Relaxed structures from a DFT study of interstitial Si at the 30° Shockley partial in Si (Fd-3m)

They can include metastable forms and reference structures, such as a clean host or a free molecule. Learned potentials proposed many of the starting structures, and made any amorphous part.

The defect in the perfect supercell (Si577, charge -1), relaxed in r2SCAN:
577
Lattice="20.0042 -18.8602 0 20.0042 18.8602 0 0 0 15.3993" pbc="T T T"
Si 20.002 -16.502 -0.001
Si 22.224 -15.717 0
Si 15.556 -13.359 -0.001
Si 22.214 -13.359 0.004
Si 17.778 -12.573 -0.001
Si 24.431 -12.568 0.017
Si 11.113 -10.216 -0.001
Si 24.424 -10.209 0.006
Si 13.335 -9.431 -0.001
Si 20.001 -9.43 -0.001
Si 26.63 -9.399 0.011
Si 13.336 -7.074 -0.001
Si 20.003 -7.072 -0.001
Si 26.657 -7.049 0.007
Si 8.891 -6.287 -0.001
Si 15.559 -6.288 -0.001
Si 22.225 -6.286 0
Si 28.883 -6.27 0.019
Si 8.891 -3.93 -0.001
Si 15.559 -3.931 -0.001
Si 22.226 -3.928 -0.001
Si 28.891 -3.917 0.006
Si 35.569 -3.92 0
Si 4.442 -3.15 -0.001
Si 11.115 -3.147 -0.001
Si 17.782 -3.144 -0.001
Si 24.448 -3.14 0
Si 31.117 -3.139 0.001
Si 4.439 -0.795 -0.001
Si 17.782 -0.786 0
Si 24.448 -0.783 0
Si 31.117 -0.782 0
Si 37.787 -0.782 -0.001
Si 0 0.001 -0.001
Si 13.339 -0.006 0.002
Si 20.004 0 0
Si 26.67 0.003 0
Si 33.34 0.002 0
Si 6.651 2.339 0
Si 13.341 2.351 0.002
Si 20.005 2.358 0
Si 26.671 2.36 0
Si 33.339 2.359 -0.001
Si 15.562 3.141 0.001
Si 22.227 3.145 0
Si 28.894 3.145 0
Si 35.562 3.144 -0.001
Si 15.566 5.498 0.002
Si 22.228 5.502 0
Si 28.894 5.502 -0.001
Si 11.215 6.215 0.015
Si 17.787 6.286 0.003
Si 24.45 6.288 0
Si 31.116 6.287 -0.001
Si 17.785 8.643 -0.001
Si 24.451 8.645 -0.001
Si 20.006 9.43 0
Si 26.673 9.43 -0.001
Si 13.348 11.81 0.001
Si 20.004 11.787 -0.001
Si 26.672 11.788 -0.001
Si 15.569 12.585 -0.001
Si 22.226 12.571 -0.001
Si 22.224 14.927 -0.001
Si 17.786 15.722 -0.001
Si 8.844 5.418 0.076
Si 11.177 8.716 0.077
Si 18.89 -15.717 1.924
Si 18.885 -13.36 1.926
Si 25.54 -13.366 1.939
Si 14.445 -12.574 1.923
Si 21.105 -12.573 1.928
Si 14.446 -10.217 1.923
Si 21.105 -10.215 1.928
Si 27.806 -10.231 1.879
Si 10.002 -9.431 1.923
Si 16.668 -9.431 1.923
Si 23.324 -9.428 1.933
Si 10.002 -7.073 1.924
Si 16.669 -7.073 1.924
Si 23.334 -7.07 1.927
Si 30.006 -7.049 1.941
Si 12.225 -6.289 1.923
Si 18.891 -6.286 1.924
Si 25.554 -6.273 1.934
Si 32.232 -6.28 1.928
Si 5.557 -3.931 1.924
Si 12.226 -3.932 1.924
Si 18.892 -3.929 1.924
Si 25.556 -3.918 1.929
Si 32.231 -3.924 1.925
Si 7.78 -3.146 1.924
Si 14.448 -3.147 1.925
Si 21.114 -3.142 1.924
Si 27.779 -3.132 1.93
Si 34.454 -3.14 1.925
Si 1.11 -0.787 1.924
Si 7.78 -0.789 1.924
Si 14.45 -0.79 1.927
Si 21.115 -0.785 1.925
Si 27.781 -0.778 1.927
Si 34.452 -0.783 1.925
Si 3.332 -0.004 1.924
Si 10.007 -0.015 1.929
Si 16.671 -0.001 1.925
Si 23.337 0.002 1.925
Si 30.006 0.003 1.925
Si 36.674 0.001 1.924
Si 10.01 2.339 1.938
Si 3.33 2.353 1.924
Si 16.672 2.356 1.926
Si 23.338 2.359 1.925
Si 30.006 2.36 1.925
Si 36.673 2.358 1.924
Si 5.552 3.138 1.926
Si 12.232 3.122 1.934
Si 18.894 3.143 1.926
Si 25.56 3.146 1.925
Si 32.228 3.144 1.924
Si 18.897 5.501 1.928
Si 25.561 5.503 1.924
Si 32.228 5.501 1.924
Si 14.471 6.287 1.935
Si 21.119 6.288 1.926
Si 27.783 6.287 1.924
Si 14.469 8.643 1.939
Si 21.118 8.645 1.925
Si 27.784 8.644 1.924
Si 16.686 9.43 1.93
Si 23.34 9.431 1.924
Si 16.673 11.789 1.925
Si 23.339 11.787 1.924
Si 18.895 12.574 1.925
Si 25.562 12.572 1.924
Si 18.894 14.931 1.925
Si 21.116 15.716 1.924
Si 30.013 -9.399 1.963
Si 12.262 5.476 1.995
Si 7.753 6.27 1.962
Si 20.002 -16.503 3.849
Si 22.224 -15.717 3.849
Si 15.554 -13.36 3.849
Si 17.775 -12.574 3.85
Si 11.112 -10.216 3.848
Si 17.776 -10.217 3.85
Si 24.455 -10.213 3.846
Si 13.334 -9.431 3.847
Si 26.684 -9.438 3.818
Si 13.336 -7.075 3.848
Si 20.002 -7.072 3.85
Si 26.671 -7.078 3.847
Si 8.891 -6.288 3.849
Si 15.558 -6.288 3.849
Si 8.891 -3.931 3.849
Si 15.559 -3.931 3.85
Si 22.225 -3.927 3.85
Si 35.563 -3.928 3.85
Si 4.446 -3.144 3.849
Si 17.781 -3.144 3.849
Si 4.445 -0.787 3.849
Si 17.782 -0.786 3.85
Si 31.117 -0.783 3.85
Si 37.785 -0.786 3.849
Si -0.001 0 3.849
Si 6.668 -0.002 3.849
Si 20.004 0 3.85
Si 33.339 0.001 3.85
Si 6.667 2.355 3.85
Si 33.339 2.358 3.849
Si 22.227 3.145 3.85
Si 28.894 3.145 3.849
Si 35.561 3.143 3.849
Si 28.894 5.502 3.849
Si 24.45 6.289 3.85
Si 31.116 6.287 3.848
Si 24.451 8.645 3.849
Si 26.673 9.43 3.849
Si 26.673 11.787 3.849
Si 22.228 12.574 3.85
Si 22.228 14.931 3.849
Si 17.782 15.717 3.849
Si 22.216 -13.359 3.853
Si 24.435 -12.571 3.857
Si 19.997 -9.43 3.851
Si 22.224 -6.285 3.85
Si 28.887 -6.273 3.858
Si 28.891 -3.918 3.854
Si 11.116 -3.152 3.851
Si 24.446 -3.136 3.852
Si 31.116 -3.141 3.85
Si 11.118 -0.797 3.854
Si 24.448 -0.78 3.851
Si 13.34 -0.01 3.855
Si 26.669 0.006 3.851
Si 13.341 2.346 3.859
Si 20.005 2.358 3.85
Si 26.671 2.362 3.85
Si 8.891 3.137 3.852
Si 15.562 3.141 3.852
Si 8.887 5.493 3.867
Si 15.572 5.5 3.86
Si 22.229 5.502 3.85
Si 11.106 6.292 3.875
Si 17.792 6.287 3.856
Si 17.793 8.644 3.855
Si 11.119 8.651 3.868
Si 13.341 9.432 3.853
Si 20.012 9.431 3.852
Si 13.338 11.79 3.851
Si 20.006 11.789 3.85
Si 15.56 12.575 3.85
Si 18.89 -15.717 5.774
Si 18.885 -13.36 5.774
Si 25.558 -13.359 5.775
Si 14.443 -12.574 5.773
Si 21.106 -12.573 5.775
Si 14.443 -10.218 5.773
Si 21.114 -10.215 5.772
Si 27.78 -10.213 5.757
Si 10.002 -9.431 5.773
Si 16.664 -9.431 5.773
Si 23.338 -9.43 5.77
Si 30.002 -9.428 5.78
Si 10.003 -7.074 5.774
Si 16.669 -7.074 5.773
Si 23.337 -7.072 5.774
Si 30.004 -7.069 5.776
Si 12.226 -6.292 5.774
Si 18.89 -6.286 5.774
Si 25.56 -6.286 5.771
Si 32.228 -6.285 5.775
Si 5.558 -3.93 5.774
Si 12.228 -3.937 5.774
Si 18.892 -3.929 5.774
Si 25.559 -3.927 5.773
Si 32.228 -3.928 5.775
Si 7.78 -3.145 5.774
Si 14.449 -3.148 5.776
Si 21.113 -3.142 5.774
Si 27.779 -3.134 5.777
Si 34.451 -3.143 5.774
Si 1.111 -0.786 5.774
Si 7.78 -0.788 5.774
Si 14.45 -0.792 5.779
Si 21.115 -0.784 5.774
Si 27.78 -0.779 5.776
Si 34.451 -0.785 5.774
Si 3.334 0 5.774
Si 10.004 -0.006 5.774
Si 16.671 -0.001 5.776
Si 23.336 0.006 5.774
Si 30.005 0.002 5.774
Si 36.673 0 5.774
Si 3.333 2.357 5.774
Si 10.004 2.352 5.775
Si 16.672 2.356 5.777
Si 23.337 2.362 5.775
Si 30.005 2.359 5.774
Si 36.672 2.357 5.774
Si 5.555 3.143 5.774
Si 12.225 3.142 5.778
Si 18.895 3.143 5.776
Si 25.56 3.148 5.774
Si 32.227 3.144 5.774
Si 12.225 5.501 5.791
Si 18.899 5.501 5.78
Si 25.562 5.504 5.774
Si 32.226 5.501 5.774
Si 7.776 6.29 5.779
Si 14.448 6.287 5.778
Si 21.121 6.288 5.777
Si 27.784 6.288 5.774
Si 14.454 8.645 5.775
Si 21.123 8.645 5.776
Si 27.785 8.644 5.774
Si 16.676 9.431 5.776
Si 23.344 9.431 5.775
Si 16.672 11.788 5.775
Si 23.34 11.788 5.774
Si 18.895 12.574 5.774
Si 25.562 12.573 5.774
Si 18.894 14.931 5.774
Si 21.116 15.717 5.774
Si 20.002 -16.503 7.698
Si 22.224 -15.717 7.698
Si 15.552 -13.36 7.698
Si 22.22 -13.36 7.697
Si 17.773 -12.574 7.697
Si 24.442 -12.574 7.698
Si 11.112 -10.216 7.699
Si 17.775 -10.216 7.696
Si 24.447 -10.216 7.695
Si 13.334 -9.433 7.699
Si 19.997 -9.429 7.693
Si 26.671 -9.43 7.683
Si 13.336 -7.077 7.699
Si 20.002 -7.072 7.698
Si 26.671 -7.071 7.696
Si 8.892 -6.288 7.699
Si 15.559 -6.291 7.699
Si 22.224 -6.285 7.697
Si 28.892 -6.28 7.699
Si 8.892 -3.931 7.698
Si 15.561 -3.935 7.699
Si 22.225 -3.927 7.698
Si 28.892 -3.923 7.699
Si 35.563 -3.929 7.699
Si 4.446 -3.144 7.699
Si 11.116 -3.15 7.697
Si 17.782 -3.145 7.699
Si 24.446 -3.137 7.695
Si 31.116 -3.141 7.699
Si 4.445 -0.786 7.698
Si 11.117 -0.794 7.696
Si 17.783 -0.787 7.7
Si 24.448 -0.78 7.697
Si 31.116 -0.784 7.699
Si 37.785 -0.786 7.698
Si -0.001 0 7.698
Si 6.668 -0.001 7.698
Si 13.338 -0.001 7.7
Si 20.005 0 7.7
Si 26.669 0.008 7.699
Si 33.339 0.001 7.699
Si 6.668 2.357 7.698
Si 13.336 2.358 7.703
Si 20.006 2.357 7.7
Si 26.67 2.364 7.699
Si 33.338 2.358 7.699
Si 8.892 3.141 7.697
Si 15.559 3.143 7.7
Si 22.228 3.146 7.7
Si 28.893 3.145 7.699
Si 35.56 3.143 7.698
Si 8.894 5.5 7.694
Si 15.558 5.501 7.704
Si 22.232 5.502 7.7
Si 28.894 5.502 7.699
Si 11.116 6.284 7.717
Si 17.782 6.286 7.701
Si 24.453 6.289 7.7
Si 31.116 6.287 7.699
Si 11.116 8.642 7.694
Si 17.79 8.644 7.697
Si 24.454 8.646 7.699
Si 13.338 9.43 7.698
Si 20.011 9.431 7.698
Si 26.675 9.431 7.699
Si 13.337 11.788 7.699
Si 20.006 11.788 7.699
Si 26.673 11.788 7.699
Si 15.559 12.574 7.699
Si 22.228 12.574 7.699
Si 22.227 14.931 7.699
Si 17.781 15.717 7.699
Si 18.89 -15.718 9.623
Si 18.884 -13.36 9.62
Si 25.554 -13.361 9.62
Si 14.445 -12.574 9.624
Si 21.103 -12.573 9.618
Si 14.446 -10.217 9.623
Si 21.104 -10.216 9.617
Si 27.789 -10.22 9.599
Si 10.002 -9.431 9.624
Si 16.668 -9.431 9.623
Si 23.324 -9.429 9.613
Si 30.009 -9.422 9.606
Si 10.003 -7.074 9.623
Si 16.67 -7.074 9.624
Si 23.335 -7.07 9.622
Si 30.005 -7.066 9.622
Si 12.226 -6.291 9.623
Si 18.891 -6.287 9.623
Si 25.555 -6.275 9.615
Si 32.229 -6.284 9.623
Si 5.557 -3.93 9.623
Si 12.227 -3.935 9.622
Si 18.892 -3.929 9.624
Si 25.556 -3.919 9.619
Si 32.228 -3.926 9.624
Si 7.78 -3.145 9.623
Si 14.449 -3.149 9.622
Si 21.114 -3.142 9.624
Si 27.779 -3.132 9.619
Si 34.452 -3.142 9.624
Si 1.111 -0.786 9.623
Si 7.78 -0.788 9.623
Si 14.451 -0.793 9.621
Si 21.115 -0.785 9.624
Si 27.78 -0.777 9.622
Si 34.45 -0.785 9.623
Si 3.333 -0.001 9.623
Si 10.006 -0.011 9.619
Si 16.671 -0.002 9.623
Si 23.337 0.003 9.624
Si 30.005 0.003 9.623
Si 36.673 0 9.623
Si 10.01 2.344 9.615
Si 3.331 2.356 9.623
Si 16.673 2.356 9.623
Si 23.338 2.36 9.624
Si 30.005 2.36 9.624
Si 36.672 2.357 9.623
Si 5.554 3.142 9.622
Si 12.225 3.149 9.626
Si 18.895 3.143 9.624
Si 25.56 3.146 9.625
Si 32.228 3.144 9.623
Si 18.9 5.501 9.622
Si 25.562 5.503 9.625
Si 32.227 5.501 9.624
Si 7.772 6.281 9.605
Si 14.441 6.284 9.627
Si 21.121 6.288 9.623
Si 27.784 6.287 9.624
Si 14.461 8.642 9.616
Si 21.121 8.645 9.623
Si 27.785 8.644 9.624
Si 16.68 9.43 9.62
Si 23.342 9.431 9.623
Si 16.672 11.788 9.623
Si 23.34 11.788 9.623
Si 18.895 12.574 9.623
Si 25.562 12.573 9.623
Si 18.894 14.931 9.623
Si 21.116 15.717 9.623
Si 12.211 5.509 9.656
Si 20.001 -16.503 11.547
Si 22.223 -15.718 11.547
Si 15.556 -13.359 11.548
Si 22.21 -13.359 11.543
Si 17.778 -12.574 11.548
Si 24.427 -12.572 11.534
Si 11.113 -10.216 11.549
Si 17.778 -10.216 11.547
Si 24.426 -10.216 11.538
Si 13.335 -9.431 11.548
Si 19.999 -9.43 11.546
Si 26.635 -9.404 11.481
Si 13.336 -7.074 11.548
Si 20.002 -7.072 11.548
Si 26.665 -7.051 11.539
Si 8.891 -6.288 11.548
Si 15.559 -6.288 11.548
Si 22.224 -6.285 11.547
Si 28.886 -6.267 11.536
Si 8.891 -3.932 11.548
Si 15.559 -3.931 11.549
Si 22.226 -3.928 11.548
Si 28.889 -3.914 11.544
Si 35.565 -3.925 11.548
Si 11.115 -3.151 11.546
Si 4.445 -3.146 11.548
Si 17.782 -3.144 11.549
Si 24.447 -3.139 11.547
Si 31.117 -3.139 11.549
Si 4.442 -0.789 11.548
Si 11.117 -0.796 11.543
Si 17.782 -0.787 11.549
Si 24.448 -0.782 11.549
Si 31.117 -0.782 11.549
Si 37.785 -0.784 11.548
Si -0.001 0 11.548
Si 6.665 -0.005 11.547
Si 13.34 -0.01 11.544
Si 20.004 0 11.549
Si 26.671 0.004 11.549
Si 33.34 0.002 11.548
Si 13.342 2.344 11.539
Si 6.664 2.351 11.546
Si 20.005 2.358 11.549
Si 26.671 2.36 11.55
Si 33.339 2.359 11.548
Si 8.89 3.12 11.533
Si 15.562 3.141 11.547
Si 22.227 3.144 11.549
Si 28.894 3.145 11.549
Si 35.562 3.144 11.548
Si 8.882 5.469 11.51
Si 15.572 5.499 11.54
Si 22.228 5.502 11.549
Si 28.894 5.502 11.549
Si 17.792 6.286 11.545
Si 24.45 6.288 11.549
Si 31.116 6.287 11.549
Si 17.792 8.644 11.544
Si 24.451 8.645 11.549
Si 11.139 8.662 11.511
Si 13.357 9.438 11.534
Si 20.011 9.431 11.547
Si 26.673 9.43 11.549
Si 13.34 11.794 11.547
Si 20.006 11.788 11.548
Si 26.672 11.787 11.548
Si 15.562 12.578 11.548
Si 22.227 12.573 11.548
Si 22.226 14.93 11.548
Si 17.782 15.719 11.548
Si 11.09 6.303 11.595
Si 30.052 -9.344 13.396
Si 7.713 6.215 13.396
Si 18.892 -15.716 13.473
Si 18.89 -13.358 13.473
Si 25.481 -13.386 13.475
Si 14.445 -12.574 13.473
Si 21.111 -12.572 13.474
Si 14.446 -10.217 13.473
Si 21.109 -10.215 13.47
Si 27.684 -10.145 13.459
Si 10.002 -9.431 13.473
Si 16.668 -9.431 13.473
Si 23.33 -9.427 13.471
Si 10.002 -7.073 13.473
Si 16.669 -7.073 13.473
Si 23.335 -7.07 13.473
Si 30.004 -6.988 13.478
Si 12.225 -6.289 13.473
Si 18.891 -6.287 13.473
Si 25.555 -6.279 13.472
Si 32.246 -6.267 13.473
Si 5.557 -3.931 13.473
Si 12.226 -3.932 13.473
Si 18.892 -3.929 13.474
Si 25.558 -3.923 13.472
Si 32.236 -3.915 13.475
Si 7.779 -3.146 13.473
Si 14.448 -3.146 13.474
Si 21.114 -3.142 13.474
Si 27.781 -3.139 13.475
Si 34.458 -3.134 13.474
Si 1.106 -0.791 13.473
Si 7.78 -0.789 13.471
Si 14.449 -0.788 13.474
Si 21.115 -0.785 13.474
Si 27.782 -0.782 13.474
Si 34.454 -0.779 13.473
Si 3.328 -0.01 13.473
Si 10.006 -0.012 13.467
Si 16.671 -0.001 13.474
Si 23.337 0.002 13.474
Si 30.006 0.002 13.474
Si 36.677 0.004 13.473
Si 3.323 2.346 13.474
Si 10.014 2.341 13.455
Si 16.671 2.357 13.473
Si 23.338 2.359 13.474
Si 30.005 2.359 13.474
Si 36.675 2.36 13.473
Si 5.544 3.121 13.472
Si 12.24 3.121 13.467
Si 18.894 3.143 13.474
Si 25.56 3.146 13.474
Si 32.228 3.144 13.473
Si 12.267 5.47 13.462
Si 18.895 5.501 13.475
Si 25.561 5.502 13.474
Si 32.228 5.501 13.473
Si 14.473 6.28 13.467
Si 21.117 6.287 13.475
Si 27.784 6.287 13.474
Si 14.465 8.638 13.456
Si 21.118 8.644 13.474
Si 27.784 8.644 13.474
Si 16.682 9.43 13.469
Si 23.34 9.43 13.474
Si 16.672 11.788 13.472
Si 23.339 11.787 13.473
Si 18.894 12.573 13.473
Si 25.561 12.572 13.473
Si 18.892 14.93 13.473
Si 21.114 15.713 13.473
Si 9.45 7.464 14.432
Si 17.779 -10.216 15.398
Si 11.116 -0.79 15.397
Si 6.661 -0.014 15.397
Si 8.893 3.061 15.395
Si 13.414 9.455 15.397
